Relaxed structures from a DFT study of these cases:
- Sn in place of one Rh atom 0.2 Å below the Al/Rh-terminated RhAl(110) surface
- Sn in place of one Rh atom 2.3 Å below the Al/Rh-terminated RhAl(110) surface
- Sn in place of one Rh atom 4.3 Å below the Al/Rh-terminated RhAl(110) surface

They can include metastable forms, forms that only their symmetry keeps from distorting, and reference structures, such as a clean host or a free molecule. Many lattices were held, and may come from another functional. Learned potentials proposed many of the starting structures, and made any amorphous part.

A slab (36 Al, 35 Rh and 1 Sn atoms), relaxed in rev-vdW-DF2 with the first 24 atoms held:
72
Lattice="8.9631 0 0 -2.9877 8.4505 0 0 0 24.1" pbc="T T F"
Rh 4.482 0 5.5
Al 1.992 0.704 5.5
Rh -0.498 1.408 5.5
Al 5.975 2.113 5.5
Rh 3.486 2.817 5.5
Al 0.996 3.521 5.5
Rh -1.494 4.225 5.5
Al 4.979 4.929 5.5
Rh 2.49 5.634 5.5
Al 0 6.338 5.5
Rh -2.49 7.042 5.5
Al 3.984 7.746 5.5
Al 0 0 7.613
Rh 6.473 0.704 7.613
Al 3.984 1.408 7.613
Rh 1.494 2.113 7.613
Al -0.996 2.817 7.613
Rh 5.477 3.521 7.613
Al 2.988 4.225 7.613
Rh 0.498 4.929 7.613
Al -1.992 5.634 7.613
Rh 4.482 6.338 7.613
Al 1.992 7.042 7.613
Rh -0.498 7.746 7.613
Rh 4.482 0.001 9.724
Al 1.992 0.704 9.712
Rh 8.464 1.407 9.724
Al 5.974 2.113 9.709
Rh 3.482 2.815 9.717
Al 0.996 3.518 9.715
Rh -1.494 4.225 9.726
Al 4.979 4.929 9.708
Rh 2.49 5.633 9.726
Al 0 6.341 9.715
Rh -2.486 7.044 9.717
Al 3.985 7.746 9.709
Al 0.009 0.003 11.842
Rh 6.473 0.704 11.825
Al 3.975 1.406 11.842
Rh 1.497 2.107 11.826
Al -0.995 2.822 11.839
Rh 5.468 3.519 11.819
Al 2.983 4.227 11.838
Rh 0.498 4.929 11.821
Al -1.987 5.632 11.838
Rh 4.491 6.34 11.819
Al 1.991 7.037 11.839
Rh -0.501 7.752 11.826
Rh -0.479 1.424 13.909
Al 5.967 2.103 13.947
Rh 3.468 2.818 13.912
Rh -1.457 4.237 13.927
Rh 2.453 5.622 13.928
Rh -2.472 7.041 13.912
Al 3.993 7.755 13.947
Rh 1.475 8.435 13.909
Al 0.994 3.535 13.96
Al 4.98 4.929 13.957
Al 0.002 6.324 13.96
Al 1.992 0.704 14.057
Rh 6.474 0.704 15.948
Rh 5.496 3.492 15.944
Rh 4.465 6.367 15.944
Rh 1.448 2.274 16.014
Rh -0.451 7.584 16.014
Al 0.018 0.015 16.149
Al 3.967 1.394 16.15
Al 7.882 2.724 16.131
Al 3.142 4.226 16.132
Al 6.819 5.633 16.132
Al 2.079 7.135 16.133
Sn 0.499 4.93 17.012

A slab (36 Al, 35 Rh and 1 Sn atoms), relaxed in rev-vdW-DF2 with the first 24 atoms held:
72
Lattice="8.9631 0 0 -2.9877 8.4505 0 0 0 24.1" pbc="T T F"
Rh 4.482 0 5.5
Al 1.992 0.704 5.5
Rh -0.498 1.408 5.5
Al 5.975 2.113 5.5
Rh 3.486 2.817 5.5
Al 0.996 3.521 5.5
Rh -1.494 4.225 5.5
Al 4.979 4.929 5.5
Rh 2.49 5.634 5.5
Al 0 6.338 5.5
Rh -2.49 7.042 5.5
Al 3.984 7.746 5.5
Al 0 0 7.613
Rh 6.473 0.704 7.613
Al 3.984 1.408 7.613
Rh 1.494 2.113 7.613
Al -0.996 2.817 7.613
Rh 5.477 3.521 7.613
Al 2.988 4.225 7.613
Rh 0.498 4.929 7.613
Al -1.992 5.634 7.613
Rh 4.482 6.338 7.613
Al 1.992 7.042 7.613
Rh -0.498 7.746 7.613
Rh 4.477 0.012 9.713
Al 1.991 0.703 9.714
Rh -0.498 1.408 9.73
Al 5.976 2.113 9.714
Rh 3.49 2.805 9.713
Al 0.992 3.524 9.716
Rh 7.462 4.225 9.725
Al 4.981 4.933 9.716
Rh 2.49 5.634 9.729
Al -0.001 6.334 9.716
Rh -2.483 7.043 9.726
Al 3.988 7.744 9.716
Al 0 0 11.836
Rh 6.469 0.704 11.833
Rh 1.499 2.113 11.833
Al -0.995 2.817 11.836
Rh 5.479 3.521 11.836
Al 3.003 4.186 11.775
Al -1.991 5.634 11.841
Al 1.977 7.081 11.775
Rh -0.499 7.747 11.836
Al 3.984 1.409 11.879
Rh 0.529 4.94 11.862
Rh 4.451 6.328 11.862
Rh -0.498 1.408 13.913
Rh 3.469 2.875 13.907
Rh -1.456 4.209 13.91
Rh 6.437 7.059 13.91
Rh 1.511 8.392 13.907
Al 2.012 0.713 14.011
Al 5.956 2.105 14.011
Al 0.932 3.401 14.005
Al 5.132 4.89 14.003
Al -0.151 6.378 14.003
Al 4.048 7.866 14.006
Sn 2.49 5.633 14.217
Rh 6.465 0.697 16.02
Rh 1.503 2.12 16.02
Rh 5.476 3.525 16.012
Rh 0.552 4.948 15.996
Rh 4.428 6.32 15.996
Rh -0.495 7.743 16.012
Al 3.984 1.408 16.207
Al 7.962 2.819 16.204
Al -1.991 5.634 16.189
Al -2.982 8.449 16.204
Al 3.035 4.096 16.635
Al 1.945 7.17 16.634

A slab (36 Al, 35 Rh and 1 Sn atoms), relaxed in rev-vdW-DF2 with the first 24 atoms held:
72
Lattice="8.9631 0 0 -2.9877 8.4505 0 0 0 24.1" pbc="T T F"
Rh 4.482 0 5.5
Al 1.992 0.704 5.5
Rh -0.498 1.408 5.5
Al 5.975 2.113 5.5
Rh 3.486 2.817 5.5
Al 0.996 3.521 5.5
Rh -1.494 4.225 5.5
Al 4.979 4.929 5.5
Rh 2.49 5.634 5.5
Al 0 6.338 5.5
Rh -2.49 7.042 5.5
Al 3.984 7.746 5.5
Al 0 0 7.613
Rh 6.473 0.704 7.613
Al 3.984 1.408 7.613
Rh 1.494 2.113 7.613
Al -0.996 2.817 7.613
Rh 5.477 3.521 7.613
Al 2.988 4.225 7.613
Rh 0.498 4.929 7.613
Al -1.992 5.634 7.613
Rh 4.482 6.338 7.613
Al 1.992 7.042 7.613
Rh -0.498 7.746 7.613
Al 1.999 0.708 9.718
Rh -0.499 1.408 9.727
Al 5.968 2.109 9.717
Rh 3.484 2.821 9.728
Al 0.997 3.521 9.707
Rh 7.453 4.217 9.707
Al 4.977 4.931 9.708
Rh 2.493 5.637 9.73
Al 0.002 6.338 9.706
Rh -2.475 7.049 9.711
Al 3.986 7.747 9.71
Rh 1.498 8.445 9.728
Al 0.014 0.006 11.835
Rh 6.469 0.69 11.837
Al 3.984 1.397 11.839
Rh 1.501 2.129 11.826
Al 7.958 2.819 11.824
Rh 5.459 3.524 11.827
Rh 0.495 4.929 11.8
Al -1.99 5.632 11.823
Rh 4.494 6.347 11.817
Rh -0.486 7.738 11.825
Al 2.97 4.281 11.887
Al 2.008 6.992 11.895
Rh -0.473 1.429 13.892
Al 5.985 2.117 13.943
Rh 3.459 2.824 13.889
Al 1.015 3.604 13.946
Rh -1.491 4.232 13.879
Al 4.923 4.957 13.944
Rh -2.46 7.043 13.896
Rh 1.464 8.428 13.906
Al 1.992 0.702 13.959
Al 0.076 6.296 13.962
Al 3.941 7.68 13.956
Rh 6.491 0.697 15.927
Rh 5.468 3.543 15.922
Al 8.91 0.004 16.005
Al 4.057 1.464 16.041
Rh 1.511 2.15 16.005
Rh 0.453 4.906 16
Rh 4.52 6.342 15.965
Rh -0.532 7.745 16.038
Al 7.93 2.8 16.142
Al 2.998 4.249 16.089
Al 6.955 5.614 16.096
Sn 2.016 7.019 16.614
Al 1.95 0.76 17.894

A slab (36 Al, 35 Rh and 1 Sn atoms), relaxed in rev-vdW-DF2 with the first 24 atoms held:
72
Lattice="8.9631 0 0 -2.9877 8.4505 0 0 0 24.1" pbc="T T F"
Rh 4.482 0 5.5
Al 1.992 0.704 5.5
Rh -0.498 1.408 5.5
Al 5.975 2.113 5.5
Rh 3.486 2.817 5.5
Al 0.996 3.521 5.5
Rh -1.494 4.225 5.5
Al 4.979 4.929 5.5
Rh 2.49 5.634 5.5
Al 0 6.338 5.5
Rh -2.49 7.042 5.5
Al 3.984 7.746 5.5
Al 0 0 7.613
Rh 6.473 0.704 7.613
Al 3.984 1.408 7.613
Rh 1.494 2.113 7.613
Al -0.996 2.817 7.613
Rh 5.477 3.521 7.613
Al 2.988 4.225 7.613
Rh 0.498 4.929 7.613
Al -1.992 5.634 7.613
Rh 4.482 6.338 7.613
Al 1.992 7.042 7.613
Rh -0.498 7.746 7.613
Al 1.019 3.463 9.631
Al -0.023 6.396 9.631
Rh 4.477 0.004 9.742
Rh -0.493 1.404 9.742
Al 5.978 2.115 9.715
Rh 3.491 2.814 9.744
Al 4.98 4.929 9.713
Rh 6.468 7.045 9.744
Al 3.981 7.744 9.715
Al 1.992 0.704 9.756
Rh -1.472 4.232 9.761
Rh 2.468 5.627 9.761
Al 0.02 0.008 11.884
Rh 6.474 0.704 11.857
Al 3.964 1.401 11.884
Rh 1.48 2.168 11.866
Al 7.905 2.696 11.873
Rh 5.515 3.504 11.855
Al 3.142 4.183 11.872
Al 6.818 5.676 11.872
Rh 4.444 6.355 11.855
Al 2.055 7.163 11.873
Rh -0.484 7.691 11.866
Sn 0.498 4.93 11.951
Rh -1.453 4.241 13.903
Rh 2.45 5.618 13.903
Rh 4.473 0.005 13.958
Rh -0.489 1.404 13.958
Al 5.983 2.12 14.04
Rh 3.485 2.812 13.955
Al 4.98 4.93 14.038
Rh -2.488 7.047 13.955
Al 3.977 7.739 14.04
Al 1.992 0.704 14.068
Al 1.031 3.421 14.221
Al -0.034 6.438 14.22
Rh 6.474 0.704 16.02
Rh 5.482 3.528 16.021
Rh 4.479 6.331 16.021
Rh 1.514 2.07 16.13
Rh 0.499 4.93 16.082
Rh -0.517 7.789 16.13
Al 4.007 1.419 16.264
Al 7.961 2.817 16.264
Al 2.992 4.225 16.262
Al 6.968 5.634 16.262
Al 1.999 7.043 16.264
Al 5.953 8.441 16.264
